Relaxed surfaces of SnSeSb2Al4 (I-42m)

Miller indices refer to the conventional cell with roughly a = 6.1 Å, c = 12.3 Å. A slab's termination, or an adsorbate's site, needn't be the most stable one. Unless it was free, the lattice is the bulk crystal's, which may come from another functional.

A (110) slab (12 Al, 6 Sb, 3 Se and 3 Sn atoms), relaxed in r2SCAN with the first 8 atoms held:
24
Lattice="7.4619 0 0 -2.5066 7.0283 0 0 0 25.0654" pbc="T T F"
Al 3.69 2.66 11.44
Sb 3.731 0 11.476
Sb -1.253 3.514 11.476
Al -1.295 6.174 11.512
Se 0 0 13.626
Al 0.006 2.582 13.626
Sn 2.478 3.514 13.626
Al 2.525 6.155 13.626
Sb -1.108 3.448 6.909
Sb 1.336 6.913 6.909
Al -0.97 5.945 7.727
Al 4.148 2.336 7.831
Al -0.014 2.677 9.232
Al 2.429 6.142 9.232
Se 2.479 3.513 9.304
Sn 7.388 0.052 9.419
Sb 3.694 0.003 15.784
Al 3.7 2.653 15.803
Sb 6.193 3.547 15.784
Al -1.383 6.236 15.873
Al 0.365 2.274 17.425
Al 2.936 5.92 17.425
Se 2.512 3.49 17.835
Sn -2.189 6.804 18.403

A (102) slab (20 Al, 10 Sb, 5 Se and 5 Sn atoms), relaxed in r2SCAN:
40
Lattice="6.0808 0 0 0 17.2241 0 0 0 22.9869" pbc="T T F"
Sn 0.119 17.193 6.598
Sb 0.119 4.435 6.908
Sb 0.091 12.871 6.902
Se 6.043 8.628 7.393
Al 4.967 2.167 7.565
Al 4.916 15.131 7.666
Al 4.831 6.468 7.821
Al 4.996 10.763 7.912
Al 1.339 17.153 9.005
Sb 2.897 2.136 9.232
Al 1.344 4.315 9.279
Al 1.361 12.991 9.271
Se 2.924 15.043 9.285
Sb 2.879 10.804 9.438
Sn 2.84 6.47 9.468
Al 1.357 8.632 9.474
Sb 5.975 0.003 11.289
Al 4.461 2.213 11.409
Al 4.412 15.06 11.358
Se 5.961 4.319 11.493
Sn 5.996 12.931 11.493
Al 4.461 6.424 11.578
Al 4.412 10.802 11.629
Sb 5.975 8.634 11.698
Al 1.357 0.005 13.513
Sn 2.84 2.167 13.519
Sb 2.879 15.057 13.549
Al 1.344 4.322 13.708
Se 2.924 10.818 13.702
Al 1.361 12.87 13.716
Sb 2.897 6.501 13.755
Al 1.339 8.708 13.982
Al 4.996 15.098 15.075
Al 4.831 2.17 15.166
Al 4.916 10.731 15.321
Al 4.967 6.47 15.422
Se 6.043 0.009 15.594
Sb 0.119 4.203 16.079
Sb 0.091 12.991 16.085
Sn 0.119 8.669 16.389

A (100) slab (16 Al, 8 Sb, 4 Se and 4 Sn atoms), relaxed in r2SCAN:
32
Lattice="6.0808 0 0 0 12.197 0 0 0 26.4925" pbc="T T F"
Al 0.467 10.419 7.841
Sb 3.705 2.483 8.422
Al 5.193 8.332 8.513
Se 6.055 6.105 8.725
Sb 2.723 9.233 8.712
Sn 5.778 0.514 8.89
Al 4.641 4.411 10.094
Al 1.837 1.59 10.17
Al 4.38 10.779 10.244
Al 1.444 7.442 10.26
Sn 3.093 5.924 11.669
Sb 5.942 9.116 11.694
Sb 0.156 3.013 11.751
Se 2.994 12.191 11.805
Al 4.651 1.423 13.232
Al 1.473 10.678 13.166
Al 1.567 4.579 13.326
Al 4.47 7.521 13.261
Se 0.046 6.093 14.688
Sb 2.884 9.111 14.742
Sb 3.18 3.018 14.799
Sn 6.029 12.023 14.823
Al 1.596 1.344 16.232
Al 4.741 4.681 16.248
Al 1.204 7.688 16.322
Al 4.48 10.51 16.398
Sn 3.343 6.613 17.602
Se 3.066 0.007 17.767
Sb 0.317 3.135 17.781
Al 3.928 2.234 17.98
Sb 5.416 8.581 18.071
Al 2.573 4.32 18.651

A (101) slab (24 Al, 12 Sb, 6 Se and 6 Sn atoms), relaxed in r2SCAN with the first 22 atoms held:
48
Lattice="7.4619 0 0 -2.5066 11.1062 0 0 0 30.6059" pbc="T T F"
Al -0.048 4.987 11.906
Al 2.43 10.54 11.906
Se 4.984 4.435 12.582
Se 0 9.988 12.582
Al 1.295 1.059 13.258
Al 3.772 6.612 13.258
Sb 6.238 0.546 13.942
Sb 1.253 6.099 13.942
Al 4.978 2.801 14.581
Al -0.006 8.354 14.581
Sn 2.507 2.211 15.303
Sn 4.984 7.764 15.303
Al 1.295 4.444 16.025
Al 3.772 9.997 16.025
Sb 6.238 3.876 16.663
Sb 1.253 9.429 16.663
Al 2.459 0.54 17.348
Al 4.937 6.093 17.348
Se 2.507 5.54 18.024
Se -2.478 11.093 18.024
Al 6.279 2.165 18.7
Al 1.295 7.718 18.7
Se 2.47 8.834 7.177
Sb 3.42 4.836 8.165
Sb -1.306 10.275 8.176
Al 1.307 10.493 8.341
Al 5.659 5.861 8.658
Al 2.576 7.295 8.964
Al 0.161 1.117 9.529
Sn 5.023 1.162 9.849
Sn 0.173 6.801 10.004
Al 3.817 3.431 10.474
Al -1.248 8.993 10.524
Sb 1.323 2.786 11.209
Sb 3.722 8.294 11.202
Sb 3.72 1.701 19.403
Sb -1.243 7.19 19.405
Al 2.571 4.029 20.14
Al 5.02 9.476 20.065
Sn -0.027 3.631 20.594
Sn 2.56 8.828 20.781
Al 0.849 10.783 21.061
Al 6.117 5.711 21.668
Al 0.625 1.497 21.827
Al 2.04 6.75 22.333
Sb 3.738 4.759 22.412
Sb -1.305 10.213 22.46
Se -0.026 6.631 23.418

A (101) slab (36 Al, 18 Sb, 9 Se and 9 Sn atoms), relaxed in r2SCAN with the first 36 atoms held:
72
Lattice="7.4619 0 0 -0.0289 16.6593 0 0 0 31.2819" pbc="T T F"
Sb 3.731 1.665 11.898
Sb 6.209 7.218 11.898
Sb 1.224 12.771 11.898
Al 2.43 3.882 12.582
Al 4.908 9.435 12.582
Al 7.385 14.988 12.582
Se 0 3.329 13.258
Se 2.478 8.882 13.258
Se 4.955 14.435 13.258
Al 6.25 5.507 13.934
Al 1.266 11.06 13.934
Al 3.743 16.613 13.934
Sb 3.731 4.994 14.618
Sb 6.209 10.547 14.618
Sb 1.224 16.1 14.618
Al 7.456 1.695 15.257
Al 2.472 7.248 15.257
Al 4.949 12.801 15.257
Sn 4.984 1.105 15.979
Sn 0 6.659 15.979
Sn 2.478 12.212 15.979
Al 3.772 3.339 16.701
Al 6.25 8.892 16.701
Al 1.266 14.445 16.701
Sb 1.253 2.77 17.339
Sb 3.731 8.323 17.339
Sb 6.209 13.876 17.339
Al 7.414 4.987 18.024
Al 2.43 10.54 18.024
Al 4.908 16.093 18.024
Se 4.984 4.435 18.7
Se 0 9.988 18.7
Se 2.478 15.541 18.7
Al 1.295 1.059 19.376
Al 3.772 6.612 19.376
Al 6.25 12.165 19.376
Se 2.307 2.118 7.844
Se 4.892 7.768 7.861
Al 4.668 1.986 8.386
Sb 1.118 9.197 8.813
Sb 3.386 14.715 8.882
Al 1.324 3.999 8.998
Al 3.719 9.441 9.003
Al 5.416 16.289 8.993
Sb 6.16 4.022 9.14
Al 4.944 6.336 9.726
Al 2.49 0.409 9.76
Al 0.08 11.124 10.193
Sn 4.954 11.159 10.543
Sn 0.01 0.05 10.604
Sn 2.541 5.636 10.6
Al 1.209 7.874 11.134
Al 3.734 13.403 11.181
Al 6.274 2.312 11.289
Sb 1.288 6.117 20.034
Sb 6.147 0.678 20.1
Sb 3.74 11.532 20.15
Al 0.099 8.387 20.718
Al 4.91 3.039 20.838
Al 2.561 13.943 20.834
Sn 7.393 13.657 21.267
Sn 5.207 7.409 21.448
Sn 2.417 2.278 21.501
Al 0.628 4.252 21.781
Al 3.506 9.445 21.865
Al 6.059 15.788 22.31
Al 0.669 11.534 22.489
Sb 5.712 4.826 22.782
Al 1.979 0.142 22.988
Sb 1.21 9.113 23.116
Sb 3.683 14.808 23.064
Se 7.377 0.032 24.081
